Relaxed structures: Fd-3m TiW(100) [bcc (100)] on Fm-3m Pd(100)

2 cells of TiW(100) on 5 of Pd(100), with [010] along [01-3]; the film is strained by −2.8% and −2.8% in the plane and +3.5% along its normal. The learned potential PET-MAD placed the film on the substrate, for up to three pairs of terminations. DFT then relaxed up to 6 Å on each side of the interface, with the rest of the substrate held and the rest of the film rigid, and the same atoms of each slab alone.

The strained slab of Fd-3m TiW(100) [bcc (100)] alone (16 Ti and 16 W atoms), relaxed in r2SCAN+rVV10:
32
Lattice="2.7557 5.5115 0 -5.5115 2.7557 0 0 0 25.6" pbc="T T F"
Ti -3.472 4.844 7.034
Ti 0.661 6.222 7.034
W -0.717 3.467 7.284
W -2.095 7.601 7.284
Ti -0.027 1.4 8.669
W -2.783 2.778 8.7
W 1.351 4.156 8.7
Ti -1.405 5.534 8.669
Ti -0.716 3.467 10.299
W -3.472 4.845 10.325
W 0.662 6.223 10.325
Ti -2.094 7.601 10.299
W -0.027 1.4 11.979
Ti -2.782 2.779 11.977
Ti 1.351 4.157 11.977
W -1.405 5.534 11.979
W -0.716 3.467 13.614
Ti -3.472 4.845 13.614
Ti 0.662 6.223 13.614
W -2.094 7.601 13.614
W -2.783 2.777 15.232
W 1.351 4.155 15.232
Ti -0.026 1.4 15.266
Ti -1.403 5.534 15.266
Ti -0.715 3.464 16.886
W -3.47 4.843 16.875
W 0.664 6.221 16.875
Ti -2.093 7.598 16.886
W -0.018 1.4 18.297
W -1.396 5.534 18.297
Ti -2.788 2.777 18.561
Ti 1.346 4.155 18.561
